Relaxed point defects in Hg2Cd2ZnSe5 (I-4m2)

Each is one defect in a periodic cell, named by the atoms that it adds and removes. Nearby atoms may have rearranged, and its site needn't be the most stable one. Unless it was free, the lattice is the bulk crystal's, which may come from another functional.

One interstitial Cu atom (Cd10CuHg10Se25Zn5), relaxed in r2SCAN+rVV10 with the lattice free:
51
Lattice="8.4657 4.2593 0 4.2307 -8.5143 0 -19.0446 6.3826 -15.4459" pbc="T T T"
Se -10.585 0 -14.247
Se -14.804 4.246 -14.217
Se -10.597 4.269 -14.217
Se -6.33 4.259 -14.192
Se -10.606 8.515 -14.192
Cd -8.477 4.214 -12.654
Cd -8.459 8.561 -12.654
Cd -12.66 -0.026 -12.623
Cd -8.511 0.027 -12.623
Cd -12.701 4.257 -12.622
Se -8.614 -2.122 -11.063
Se -8.468 6.387 -11.137
Se -4.091 6.381 -11.063
Se -8.594 2.132 -11.032
Se -4.111 2.128 -11.032
Cu -6.352 2.13 -10.934
Hg -6.405 -2.203 -9.647
Hg -6.3 6.463 -9.647
Hg -2.017 2.089 -9.145
Hg -2.222 6.43 -9.145
Hg -6.352 2.13 -8.296
Se -2.144 -0.127 -7.765
Se 2.135 0.132 -7.765
Se -6.359 -0.289 -7.666
Se -2.12 4.26 -7.678
Se -6.346 4.549 -7.666
Hg -0.004 0.002 -6.181
Hg -4.188 -0.058 -6.054
Hg 4.179 0.063 -6.054
Hg 0.015 -4.198 -6.007
Hg -0.024 4.203 -6.007
Se 0.016 -2.058 -4.469
Se 4.238 -2.113 -4.525
Se -4.246 2.117 -4.525
Se -0.025 2.062 -4.469
Se 4.229 2.132 -4.403
Cd 2.081 -6.387 -2.916
Cd 2.141 -2.122 -2.916
Cd 6.344 -2.125 -2.933
Cd 2.079 2.116 -2.883
Cd 6.379 2.148 -2.883
Se 2.111 -4.255 -1.353
Se 6.329 -4.247 -1.357
Se 6.359 -0.004 -1.357
Se 2.114 -0.015 -1.326
Se 6.343 4.279 -1.326
Zn 4.224 -4.262 -0.052
Zn 8.443 -4.243 -0.06
Zn 4.245 -0.007 -0.06
Zn 8.464 0.012 -0.052
Zn -0.004 0.002 -0.034

As in place of one Se atom (AsCd10Hg10Se24Zn5, charge +1), loosely relaxed in r2SCAN+rVV10:
50
Lattice="8.4785 4.2392 0 4.2392 -8.4785 0 2.1196 2.1196 -15.2136" pbc="T T T"
Zn 6.388 -2.122 -15.2
Zn 10.629 -2.118 -15.188
Zn 6.354 2.146 -15.174
Zn 10.654 2.102 -15.208
Zn 10.596 6.327 -15.174
Se 6.389 0.005 -13.953
Se 6.322 -4.247 -13.946
Se 10.643 -4.219 -13.896
Se 10.657 0.009 -13.915
Se 10.631 4.199 -13.923
Cd 8.469 -4.215 -12.406
Cd 4.3 -0.133 -12.379
Cd 8.508 0.174 -12.408
Cd 12.734 -0.022 -12.28
Cd 8.549 4.268 -12.334
Se 8.397 -2.021 -10.964
Se 4.012 2.07 -10.972
Se 4.311 -2.153 -10.692
Se 12.795 -2.136 -10.688
Se 8.444 2.188 -10.724
Hg 10.511 -2.474 -9.494
Hg 6.123 2.242 -9.469
Hg 10.608 2.023 -9.172
Hg 6.443 -2.399 -9.116
Hg 6.362 -5.909 -9.041
Se 10.757 -0.216 -7.761
Se 1.937 0.051 -7.776
Se 6.353 0.079 -7.848
Se 9.743 -4.253 -7.682
As 7.293 -4.159 -7.473
Hg 4.197 0.016 -6.438
Hg 8.498 0.025 -6.414
Hg 3.888 -4.101 -5.796
Hg 8.865 4.096 -5.751
Hg 8.208 -4.231 -4.887
Se 4.273 -6.35 -4.452
Se 4.302 -1.946 -4.485
Se 8.483 1.937 -4.436
Se 8.513 -1.795 -4.317
Se 4.232 1.805 -4.326
Cd 2.167 -2.1 -2.872
Cd 6.33 -6.387 -2.768
Cd 6.349 -2.07 -2.791
Cd 10.674 -2.109 -2.792
Cd 6.392 2.076 -2.802
Se 10.613 -4.257 -1.298
Se 6.393 -4.227 -1.289
Se 10.653 0.04 -1.294
Se 2.11 -0.031 -1.248
Se 6.372 0.001 -1.207

As in place of one Se atom (AsCd10Hg10Se24Zn5, charge +3), loosely relaxed in r2SCAN+rVV10:
50
Lattice="8.4785 4.2392 0 4.2392 -8.4785 0 2.1196 2.1196 -15.2136" pbc="T T T"
Se 6.345 -0.04 -13.982
Se 10.644 -0.026 -13.978
Se 10.548 4.193 -13.992
Se 6.42 -4.277 -13.907
Se 10.537 -4.248 -13.862
Cd 8.493 0.208 -12.588
Cd 4.206 -0.144 -12.509
Cd 12.767 -0.188 -12.436
Cd 8.473 4.087 -12.388
Cd 8.464 -4.403 -12.245
Se 4.031 -2.262 -10.903
Se 12.626 -2.259 -10.828
Se 4.131 1.862 -10.811
Se 8.447 2.002 -10.738
Se 8.319 -2.687 -10.095
Hg 6.198 -5.939 -9.302
Hg 6.227 2.156 -9.337
Hg 5.552 -1.512 -9.067
Hg 10.51 2.433 -9.143
Hg 10.866 -2.313 -8.899
As 7.109 -3.752 -8.375
Se 10.634 0.077 -7.769
Se 2.096 0.307 -7.668
Se 10.744 -4.476 -7.467
Se 6.382 0.163 -7.423
Hg 8.439 -4.017 -6.127
Hg 8.655 -0.074 -5.985
Hg 4.102 0.157 -5.946
Hg 8.675 4.12 -5.86
Hg 3.81 -4.186 -5.806
Se 4.303 -6.35 -4.468
Se 4.325 -2.029 -4.479
Se 4.211 2.326 -4.503
Se 8.552 -2.115 -4.358
Se 8.555 2.026 -4.36
Cd 6.408 -6.324 -2.856
Cd 6.331 2.141 -2.912
Cd 10.707 -2.175 -2.811
Cd 2.237 -2.129 -2.819
Cd 6.394 -2.123 -2.813
Se 10.591 -4.278 -1.27
Se 6.364 -4.239 -1.279
Se 2.105 0.018 -1.325
Se 6.312 0.028 -1.319
Se 10.64 -0.03 -1.297
Zn 8.477 -0.006 -0.097
Zn 4.267 -4.304 -0.009
Zn 8.467 -4.294 0
Zn 4.189 0.039 -0.025
Zn 8.486 4.22 -0.015

As in place of one Se atom (AsCd10Hg10Se24Zn5, charge +2, atomic moments summing to 0.7 μB), loosely relaxed in r2SCAN+rVV10:
50
Lattice="8.4785 4.2392 0 4.2392 -8.4785 0 2.1196 2.1196 -15.2136" pbc="T T T"
Zn 6.39 -2.116 -15.199
Zn 10.627 -2.117 -15.195
Zn 6.353 2.145 -15.182
Zn 10.647 2.097 -15.207
Zn 10.595 6.324 -15.18
Se 6.323 -4.246 -13.949
Se 10.636 -4.22 -13.905
Se 6.39 0.007 -13.944
Se 10.644 0 -13.911
Se 10.616 4.196 -13.925
Cd 8.471 -4.23 -12.425
Cd 4.282 -0.118 -12.407
Cd 8.502 0.147 -12.402
Cd 8.531 4.253 -12.351
Cd 12.734 -0.022 -12.31
Se 4.021 2.065 -10.956
Se 8.428 -2.059 -10.931
Se 4.29 -2.153 -10.71
Se 12.797 -2.139 -10.702
Se 8.457 2.172 -10.715
Hg 6.149 2.197 -9.497
Hg 10.555 -2.449 -9.444
Hg 6.411 -2.39 -9.191
Hg 10.607 2.069 -9.165
Hg 6.344 -5.875 -9.074
Se 10.733 -0.179 -7.765
Se 6.346 -0.003 -7.837
Se 1.951 0.124 -7.78
Se 9.761 -4.31 -7.682
As 7.35 -4.144 -7.481
Hg 4.188 -0.002 -6.384
Hg 8.489 0.011 -6.37
Hg 3.847 -4.127 -5.784
Hg 8.848 4.138 -5.772
Hg 8.244 -4.205 -4.861
Se 4.293 -1.968 -4.488
Se 8.482 1.966 -4.472
Se 4.28 -6.343 -4.44
Se 8.523 -1.782 -4.289
Se 4.232 1.824 -4.336
Cd 2.156 -2.11 -2.87
Cd 6.337 -2.064 -2.779
Cd 10.69 -2.11 -2.767
Cd 6.406 2.083 -2.812
Cd 6.34 -6.388 -2.745
Se 10.611 -4.262 -1.298
Se 6.391 -4.222 -1.288
Se 10.648 0.041 -1.282
Se 2.107 -0.04 -1.249
Se 6.371 0.012 -1.213

As in place of one Se atom (AsCd20Hg20Se49Zn10, charge -1), relaxed in r2SCAN+rVV10:
100
Lattice="12.7177 -4.2392 0 -4.2392 -12.7177 0 2.1196 2.1196 -15.2136" pbc="T T T"
Zn -2.118 -10.591 -15.21
Zn 2.102 -10.589 -15.209
Zn 6.348 -10.607 -15.198
Zn 10.605 -10.599 -15.21
Zn 6.359 -6.352 -15.207
Zn 6.371 -2.106 -15.208
Zn 10.591 -2.105 -15.204
Se 6.357 -12.717 -13.908
Se 10.6 -12.715 -13.923
Se 2.114 -8.469 -13.93
Se 6.351 -8.474 -13.93
Se 10.597 -8.475 -13.935
Se 2.122 -4.231 -13.931
Se 6.36 -4.23 -13.923
Se 10.589 -4.242 -13.939
Se 2.118 -0.004 -13.941
Se 6.363 0.008 -13.924
Cd 4.232 -8.48 -12.35
Cd 8.475 -8.461 -12.362
Cd -0.001 -4.228 -12.363
Cd 12.712 -4.248 -12.373
Cd 4.233 -0.019 -12.362
Cd 4.233 -12.706 -12.333
Cd 8.485 -12.711 -12.333
Cd 0.001 -8.483 -12.337
Cd 4.238 -4.245 -12.349
Cd 8.482 -4.231 -12.346
Se 8.497 -14.858 -10.819
Se -0.015 -10.623 -10.816
Se 4.239 -10.588 -10.778
Se 8.498 -10.571 -10.811
Se 4.231 -6.362 -10.788
Se 8.482 -6.35 -10.791
Se 12.716 -6.355 -10.802
Se -0.016 -6.34 -10.817
Se 4.233 -2.128 -10.79
Se 8.486 -2.114 -10.783
Hg 2.084 -10.56 -9.201
Hg 6.391 -10.638 -9.203
Hg 2.076 -6.433 -9.202
Hg 6.351 -6.38 -9.184
Hg 10.604 -6.307 -9.179
Hg 2.108 -2.172 -9.179
Hg 6.361 -2.103 -9.183
Hg 10.643 -2.046 -9.201
Hg 10.601 -10.717 -9.135
Hg -2.12 -10.476 -9.139
Se 2.067 -12.699 -7.605
Se 6.34 -12.702 -7.56
As -2.115 -8.479 -7.605
Se 2.148 -8.493 -7.56
Se 6.417 -8.498 -7.605
Se 10.617 -8.458 -7.647
Se 2.101 -4.291 -7.603
Se 6.364 -4.241 -7.604
Se 10.622 -4.187 -7.603
Se 2.108 -0.018 -7.65
Hg 8.604 -12.741 -6.074
Hg -0.115 -8.472 -6.074
Hg -0.074 -12.672 -6.001
Hg 4.187 -12.716 -6.028
Hg 4.299 -8.494 -6.023
Hg 8.556 -8.532 -6.002
Hg -0.038 -4.271 -6.001
Hg 4.222 -4.236 -6.025
Hg 8.503 -4.248 -6.021
Hg 12.762 -4.213 -6.004
Se 8.449 -14.828 -4.39
Se 0.018 -10.575 -4.394
Se 4.238 -10.604 -4.405
Se 8.456 -10.627 -4.397
Se 0.033 -6.374 -4.393
Se 4.257 -6.363 -4.419
Se 8.492 -6.371 -4.424
Se 0.003 -2.119 -4.424
Se 4.232 -2.111 -4.426
Se 8.469 -2.118 -4.416
Cd -2.125 -10.593 -2.873
Cd 10.601 -10.599 -2.883
Cd 6.376 -6.358 -2.861
Cd 10.607 -6.346 -2.859
Cd 2.116 -2.118 -2.86
Cd 6.348 -2.11 -2.862
Cd 6.337 -14.833 -2.84
Cd 2.126 -10.595 -2.838
Cd 6.35 -10.602 -2.839
Cd 2.147 -6.352 -2.846
Se -2.125 -12.712 -1.29
Se 2.114 -12.72 -1.273
Se 6.352 -12.719 -1.264
Se -2.123 -8.474 -1.291
Se 2.118 -8.471 -1.274
Se 6.356 -8.474 -1.28
Se 10.6 -8.48 -1.3
Se 2.13 -4.23 -1.277
Se 6.362 -4.234 -1.29
Se 10.592 -4.238 -1.272
Zn -0.014 -8.465 -0.001
Zn 8.488 -8.484 -0.01
Zn -0.006 -4.245 -0.011

One Se vacancy (Cd10Hg10Se24Zn5), loosely relaxed in r2SCAN+rVV10:
49
Lattice="8.4785 4.2392 0 4.2392 -8.4785 0 2.1196 2.1196 -15.2136" pbc="T T T"
Zn 6.353 -6.342 -15.194
Zn 6.358 -2.123 -15.174
Zn 10.625 -2.114 -15.188
Zn 6.366 2.139 -15.204
Zn 10.597 2.115 -15.198
Se 6.352 -4.238 -13.888
Se 10.602 -4.228 -13.887
Se 6.362 0.023 -13.909
Se 10.614 -0.003 -13.887
Se 10.598 4.234 -13.914
Cd 8.495 -4.228 -12.258
Cd 8.481 -0.051 -12.294
Cd 4.238 0.008 -12.296
Cd 8.488 4.288 -12.288
Cd 12.705 -0.011 -12.237
Se 8.475 2.117 -10.751
Se 4.497 -2.1 -10.715
Se 8.278 -2.125 -10.667
Se 12.926 -2.119 -10.654
Se 3.969 2.114 -10.718
Hg 10.6 -2.122 -9.495
Hg 6.186 1.839 -9.415
Hg 10.758 2.408 -9.409
Hg 6.376 -2.892 -8.557
Hg 6.339 -5.563 -8.531
Se 10.565 -4.347 -7.809
Se 6.368 -0.308 -7.759
Se 10.611 0.111 -7.817
Se 2.102 0.319 -7.758
Hg 4.23 -0.018 -6.254
Hg 8.451 0.076 -6.221
Hg 8.492 4.15 -6.229
Hg 3.795 -4.275 -5.876
Hg 8.914 -4.22 -5.851
Se 4.245 -6.432 -4.492
Se 4.259 -2.08 -4.497
Se 8.474 -2.047 -4.484
Se 4.22 2.054 -4.492
Se 8.489 2.118 -4.509
Cd 6.354 -6.331 -2.88
Cd 6.358 -2.152 -2.881
Cd 2.126 -2.098 -2.894
Cd 10.604 -2.114 -2.864
Cd 6.367 2.091 -2.911
Se 10.601 -4.259 -1.324
Se 6.367 -4.239 -1.282
Se 2.119 0.016 -1.306
Se 6.366 -0.013 -1.315
Se 10.606 0.015 -1.308

One Se vacancy (Cd10Hg10Se24Zn5, charge -1, atomic moments summing to 0.6 μB), relaxed in r2SCAN+rVV10:
49
Lattice="8.4785 4.2392 0 4.2392 -8.4785 0 2.1196 2.1196 -15.2136" pbc="T T T"
Zn 6.381 -6.334 -15.208
Zn 10.624 -2.109 -15.199
Zn 6.378 2.14 -15.192
Zn 10.598 2.113 -15.191
Se 6.372 -4.226 -13.905
Se 10.642 -4.209 -13.869
Se 6.346 0.012 -13.907
Se 10.622 -0.009 -13.862
Se 10.64 4.248 -13.907
Cd 8.5 -4.15 -12.263
Cd 8.468 -0.114 -12.277
Cd 8.546 4.347 -12.259
Cd 4.253 -0.007 -12.228
Cd 12.748 0.012 -12.234
Se 8.505 2.12 -10.82
Se 4.492 -2.123 -10.663
Se 4.131 2.168 -10.722
Se 8.221 -2.132 -10.599
Se 13.026 -2.064 -10.601
Hg 10.619 -2.138 -9.607
Hg 10.715 2.217 -9.315
Hg 6.347 2.055 -9.241
Hg 6.659 -5.751 -8.541
Hg 5.969 -2.944 -8.223
Se 10.553 -0.01 -7.77
Se 10.573 -4.202 -7.735
Se 6.342 -0.206 -7.728
Se 2.111 0.144 -7.677
Hg 8.193 -4.417 -6.493
Hg 4.092 -4.083 -6.136
Hg 8.428 -0.064 -6.104
Hg 4.269 0.068 -6.104
Hg 8.437 4.228 -6.121
Se 4.257 -6.275 -4.553
Se 8.45 -2.309 -4.629
Se 8.484 2.095 -4.494
Se 4.216 2.195 -4.491
Se 4.27 -2.065 -4.423
Cd 10.565 -2.145 -3.019
Cd 6.34 -6.333 -2.914
Cd 2.11 -2.129 -2.881
Cd 6.452 -2.129 -2.914
Cd 6.352 2.139 -2.921
Se 6.37 -4.228 -1.287
Se 10.617 -4.214 -1.328
Se 2.139 0.021 -1.317
Se 6.372 0.004 -1.318
Se 10.578 -0.048 -1.339
Zn 4.224 -4.237 0

Cd in place of one Hg atom (Cd11Hg9Se25Zn5, charge +2), relaxed in r2SCAN+rVV10:
50
Lattice="8.4785 4.2392 0 4.2392 -8.4785 0 2.1196 2.1196 -15.2136" pbc="T T T"
Se 10.593 -4.255 -14.008
Se 6.395 -4.229 -13.968
Se 6.389 -0.017 -13.97
Se 10.583 0.009 -13.956
Se 10.564 4.246 -13.952
Cd 4.238 0.005 -12.499
Cd 12.737 -0.014 -12.485
Cd 8.511 -4.227 -12.437
Cd 8.48 -0.011 -12.394
Cd 8.44 4.224 -12.438
Se 4.227 -2.119 -10.881
Se 12.511 -2.112 -10.897
Se 4.436 2.103 -10.907
Se 8.585 -2.146 -10.795
Se 8.362 2.134 -10.805
Cd 6.357 -6.386 -9.907
Hg 6.4 -1.699 -9.535
Hg 10.534 1.686 -9.525
Hg 10.592 -2.056 -9.012
Hg 6.351 2.059 -9.022
Se 10.592 -4.241 -7.563
Se 6.276 -0.105 -7.522
Se 10.67 0.104 -7.509
Se 6.405 -5.142 -7.428
Se 2.066 0.907 -7.416
Hg 8.463 0.005 -6.001
Hg 8.562 -4.371 -5.867
Hg 4.326 -4.335 -5.861
Hg 4.148 0.089 -5.862
Hg 8.368 4.371 -5.861
Se 4.242 -2.122 -4.493
Se 8.425 -2.143 -4.492
Se 8.541 2.146 -4.487
Se 4.165 -6.341 -4.2
Se 4.331 2.099 -4.207
Cd 2.147 -2.141 -2.873
Cd 6.34 -2.106 -2.879
Cd 6.371 -6.371 -2.757
Cd 10.424 -2.109 -2.781
Cd 6.54 2.139 -2.773
Se 6.364 -4.203 -1.305
Se 10.603 -4.222 -1.255
Se 2.133 -0.053 -1.286
Se 6.386 -0.016 -1.307
Se 10.581 0.022 -1.278
Zn 4.248 -4.234 -0.046
Zn 8.47 -4.236 -0.018
Zn 0.019 0.008 -0.017
Zn 4.264 -0.022 -0.045
Zn 8.47 0.002 -0.007

Zn in place of one Cd atom (Cd9Hg10Se25Zn6, charge +2), relaxed in r2SCAN+rVV10:
50
Lattice="8.4785 4.2392 0 4.2392 -8.4785 0 2.1196 2.1196 -15.2136" pbc="T T T"
Zn 6.321 -2.059 -15.208
Zn 10.537 -2.113 -15.171
Zn 10.704 2.105 -15.14
Zn 14.281 -2.077 -14.9
Se 6.338 0.082 -13.988
Se 6.358 -4.205 -13.925
Se 10.6 -4.24 -13.934
Se 10.616 -0.008 -13.88
Se 10.621 4.289 -13.929
Cd 8.449 0.023 -12.372
Cd 4.273 0.078 -12.353
Cd 8.49 -4.235 -12.343
Cd 12.72 0.037 -12.287
Cd 8.47 4.216 -12.335
Se 8.425 -2.1 -10.81
Se 12.72 -2.125 -10.802
Se 4.209 -2.048 -10.804
Se 8.482 2.114 -10.78
Se 4.285 2.154 -10.773
Hg 6.387 -6.421 -9.279
Hg 10.569 -2.145 -9.275
Hg 6.308 -2.043 -9.207
Hg 6.384 2.13 -9.181
Hg 10.594 2.134 -9.183
Se 6.288 -4.268 -7.696
Se 10.707 -4.223 -7.586
Se 2.11 0.025 -7.583
Se 10.527 -0.027 -7.639
Se 6.351 0.042 -7.547
Hg 8.451 -3.809 -6.414
Hg 4.166 -4.415 -6.136
Hg 4.219 -0.313 -6.081
Hg 8.481 -0.007 -5.966
Hg 8.558 4.187 -5.929
Se 4.304 -2.342 -4.463
Se 8.505 -2.181 -4.396
Se 8.388 2.103 -4.351
Se 4.282 -6.371 -4.343
Se 3.899 1.474 -3.764
Cd 2.155 -2.132 -2.989
Zn 6.074 -5.962 -2.858
Cd 6.365 -2.136 -2.864
Cd 10.621 -2.008 -2.84
Cd 6.335 2.062 -2.722
Se 2.78 0.301 -1.937
Se 6.309 -4.241 -1.268
Se 10.451 -4.187 -1.347
Se 6.562 -0.073 -1.252
Se 10.614 0.104 -1.287
Zn 4.47 0.062 -0.041

Zn in place of one Cd atom (Cd19Hg20Se50Zn11), relaxed in r2SCAN+rVV10:
100
Lattice="12.7177 -4.2392 0 -4.2392 -12.7177 0 2.1196 2.1196 -15.2136" pbc="T T T"
Se 10.616 -8.51 -13.962
Se 2.103 -4.264 -13.962
Se 2.137 0.019 -13.968
Se 6.345 0.032 -13.956
Se 6.358 -12.716 -13.925
Se 10.6 -12.721 -13.931
Se 2.12 -8.48 -13.929
Se 6.362 -8.477 -13.93
Se 6.357 -4.227 -13.933
Se 10.603 -4.243 -13.936
Cd 4.227 -12.707 -12.37
Cd 8.483 -12.715 -12.363
Cd 0.001 -8.477 -12.357
Cd 4.239 -8.481 -12.359
Cd 8.495 -8.484 -12.372
Cd 0.001 -4.241 -12.363
Cd 4.224 -4.243 -12.371
Cd 8.481 -4.233 -12.359
Cd 12.735 -4.232 -12.377
Cd 4.239 0.005 -12.368
Se 8.48 -14.837 -10.806
Se 0.003 -10.597 -10.8
Se 4.24 -10.599 -10.791
Se 8.48 -10.598 -10.799
Se 0 -6.358 -10.796
Se 4.233 -6.359 -10.797
Se 8.49 -6.361 -10.802
Se 12.725 -6.351 -10.809
Se 4.239 -2.118 -10.808
Se 8.476 -2.107 -10.798
Hg -2.12 -10.597 -9.204
Hg 2.118 -10.598 -9.191
Hg 6.362 -10.612 -9.191
Hg 10.596 -10.603 -9.194
Hg 2.115 -6.367 -9.187
Hg 6.36 -6.359 -9.202
Hg 10.608 -6.347 -9.191
Hg 2.122 -2.111 -9.196
Hg 6.354 -2.104 -9.191
Hg 10.602 -2.117 -9.196
Se 2.101 -12.704 -7.578
Se 6.384 -12.728 -7.579
Se -2.119 -8.484 -7.601
Se 2.093 -8.487 -7.581
Se 6.355 -8.48 -7.608
Se 10.6 -8.476 -7.608
Se 2.125 -4.236 -7.607
Se 6.37 -4.235 -7.609
Se 10.633 -4.225 -7.583
Se 2.126 0.009 -7.601
Hg 8.5 -12.759 -5.968
Hg -0.017 -12.673 -5.967
Hg 4.243 -12.719 -6.012
Hg -0.022 -8.513 -5.969
Hg 4.233 -8.478 -6.013
Hg 8.477 -8.485 -6.015
Hg 0.002 -4.238 -6.013
Hg 4.246 -4.231 -6.015
Hg 8.491 -4.239 -6.015
Hg 12.745 -4.198 -5.967
Se 4.203 -10.596 -4.413
Se 8.465 -10.6 -4.414
Se 0.004 -6.354 -4.415
Se 4.243 -6.353 -4.42
Se 8.48 -6.362 -4.42
Se 0.002 -2.12 -4.417
Se 4.259 -2.115 -4.414
Se 8.525 -2.121 -4.413
Se 8.63 -14.837 -4.301
Se -0.135 -10.595 -4.303
Cd 6.416 -14.838 -2.864
Cd 2.076 -10.59 -2.859
Cd 6.339 -10.596 -2.862
Cd 10.595 -10.643 -2.86
Cd 6.362 -6.357 -2.858
Cd 10.598 -6.374 -2.858
Cd 2.124 -6.339 -2.854
Cd 2.127 -2.078 -2.859
Cd 6.387 -2.118 -2.864
Zn -2.109 -10.603 -2.84
Se -2.121 -12.596 -1.384
Se -2.123 -8.603 -1.385
Se 2.119 -12.714 -1.297
Se 6.349 -12.718 -1.296
Se 2.123 -8.466 -1.291
Se 6.363 -8.478 -1.289
Se 10.599 -8.51 -1.303
Se 2.124 -4.206 -1.29
Se 6.371 -4.236 -1.291
Se 10.598 -4.245 -1.3
Zn 8.493 -12.751 -0.048
Zn -4.222 -12.694 -0.046
Zn -0.024 -12.691 -0.045
Zn 4.232 -12.72 -0.001
Zn -0.025 -8.508 -0.045
Zn 4.244 -8.474 -0.002
Zn 8.487 -8.489 -0.007
Zn -0.004 -4.245 -0.009
Zn 4.25 -4.222 -0.005
Zn 8.489 -4.234 0.001

Zn in place of one Hg atom (Cd10Hg9Se25Zn6, charge +2), relaxed in r2SCAN+rVV10:
50
Lattice="8.4785 4.2392 0 4.2392 -8.4785 0 2.1196 2.1196 -15.2136" pbc="T T T"
Se 6.387 -4.235 -13.975
Se 10.567 4.237 -13.963
Se 10.597 -4.25 -13.945
Se 6.359 -0.009 -13.937
Se 10.606 -0.004 -13.926
Cd 4.205 0.029 -12.451
Cd 8.477 -4.256 -12.409
Cd 8.477 -0.008 -12.397
Cd 12.761 -0.025 -12.441
Cd 8.475 4.261 -12.404
Se 4.226 -2.114 -10.854
Se 8.617 -2.145 -10.801
Se 12.744 -2.107 -10.8
Se 4.212 2.107 -10.81
Se 8.33 2.138 -10.81
Zn 6.362 -6.371 -9.726
Hg 6.429 -1.721 -9.539
Hg 10.505 1.704 -9.528
Hg 10.686 -2.06 -9.086
Hg 6.264 2.055 -9.09
Se 10.593 -4.242 -7.612
Se 6.304 -0.092 -7.55
Se 6.392 -5.142 -7.493
Se 10.643 0.084 -7.54
Se 2.08 0.912 -7.489
Hg 8.465 0.003 -5.973
Hg 8.568 -4.364 -5.922
Hg 4.28 -4.338 -5.897
Hg 4.189 0.096 -5.9
Hg 8.367 4.364 -5.92
Se 8.421 -2.161 -4.494
Se 4.242 -2.121 -4.517
Se 8.546 2.164 -4.491
Se 4.183 -6.354 -4.24
Se 4.31 2.113 -4.245
Cd 2.157 -2.131 -2.874
Cd 6.329 -2.109 -2.881
Cd 6.368 -6.361 -2.759
Cd 10.446 -2.121 -2.8
Cd 6.52 2.13 -2.797
Se 6.362 -4.199 -1.291
Se 10.594 -4.235 -1.263
Se 2.145 -0.04 -1.282
Se 6.38 -0.017 -1.3
Se 10.584 0.015 -1.291
Zn 4.241 -4.229 -0.034
Zn 8.47 -4.246 0.001
Zn 0.015 -0.002 -0.029
Zn 4.266 -0.009 -0.012
Zn 8.476 -0.016 -0.005

Zn in place of one Hg atom (Cd20Hg19Se50Zn11), relaxed in r2SCAN+rVV10:
100
Lattice="12.7177 -4.2392 0 -4.2392 -12.7177 0 2.1196 2.1196 -15.2136" pbc="T T T"
Zn 2.116 -10.597 -15.205
Zn 6.359 -10.612 -15.204
Zn 10.602 -10.596 -15.208
Zn 2.117 -6.362 -15.198
Zn 10.614 -6.348 -15.204
Zn 6.361 -2.102 -15.204
Zn 10.608 -2.113 -15.21
Se 6.379 -12.727 -13.897
Se 10.598 -12.719 -13.922
Se 2.096 -8.486 -13.902
Se 6.354 -8.48 -13.929
Se 10.6 -8.474 -13.924
Se 2.123 -4.234 -13.923
Se 6.366 -4.232 -13.928
Se 10.627 -4.224 -13.905
Se 2.122 0.008 -13.925
Se 6.342 0.014 -13.897
Cd 4.234 -8.475 -12.353
Cd 8.476 -8.481 -12.358
Cd 0.003 -4.235 -12.353
Cd 4.245 -4.228 -12.355
Cd 8.488 -4.237 -12.355
Cd 8.5 -12.754 -12.312
Cd 4.241 -12.716 -12.348
Cd -0.021 -8.51 -12.313
Cd 12.743 -4.202 -12.313
Cd 4.22 0.038 -12.315
Se 4.197 -10.593 -10.789
Se 8.463 -10.598 -10.795
Se 0.002 -6.353 -10.796
Se 8.48 -6.361 -10.797
Se 12.721 -6.356 -10.794
Se 4.241 -6.35 -10.798
Se 4.257 -2.113 -10.792
Se 8.526 -2.121 -10.788
Se 8.642 -14.837 -10.682
Se -0.151 -10.595 -10.686
Hg 10.593 -10.653 -9.195
Zn -2.11 -10.602 -9.2
Hg 2.062 -10.591 -9.205
Hg 6.336 -10.595 -9.203
Hg 6.359 -6.357 -9.198
Hg 10.599 -6.381 -9.195
Hg 2.121 -6.331 -9.194
Hg 2.127 -2.054 -9.191
Hg 6.385 -2.12 -9.204
Hg 10.663 -2.124 -9.207
Se -2.119 -8.631 -7.727
Se 2.127 0.155 -7.72
Se 2.126 -12.716 -7.61
Se 6.36 -12.716 -7.611
Se 2.118 -8.459 -7.613
Se 6.354 -8.477 -7.606
Se 10.598 -8.521 -7.617
Se 10.604 -4.253 -7.613
Se 2.124 -4.19 -7.618
Se 6.368 -4.237 -7.606
Hg -0.033 -12.69 -6.058
Hg 8.52 -12.744 -6.062
Hg -0.043 -8.498 -6.061
Hg 12.76 -4.215 -6.06
Hg 4.243 -12.716 -6.016
Hg 4.231 -8.474 -6.012
Hg 8.48 -8.489 -6.017
Hg 0.002 -4.238 -6.02
Hg 4.241 -4.227 -6.017
Hg 8.489 -4.241 -6.014
Se 0.016 -2.094 -4.452
Se 8.488 -14.837 -4.421
Se -0.002 -10.593 -4.419
Se 4.243 -10.596 -4.414
Se 8.491 -10.63 -4.445
Se -0.011 -6.38 -4.449
Se 8.482 -6.365 -4.42
Se 4.238 -6.348 -4.417
Se 4.232 -2.086 -4.444
Se 8.48 -2.119 -4.418
Cd 6.365 -14.833 -2.863
Cd -2.117 -10.595 -2.852
Cd 2.118 -10.599 -2.856
Cd 6.374 -10.601 -2.864
Cd 10.6 -10.6 -2.864
Cd 2.105 -6.361 -2.865
Cd 6.361 -6.352 -2.855
Cd 10.615 -6.351 -2.874
Cd 2.122 -2.116 -2.868
Cd 6.351 -2.111 -2.868
Se -2.117 -12.719 -1.289
Se 2.118 -12.72 -1.278
Se 6.361 -12.718 -1.283
Se -2.116 -8.475 -1.283
Se 2.115 -8.479 -1.281
Se 6.374 -8.477 -1.285
Se 10.605 -8.472 -1.3
Se 2.122 -4.237 -1.291
Se 6.361 -4.226 -1.283
Se 10.604 -4.236 -1.294
Zn -4.236 -12.713 -0.002
Zn 4.245 -8.475 -0.002
Zn 0 -4.235 0.001
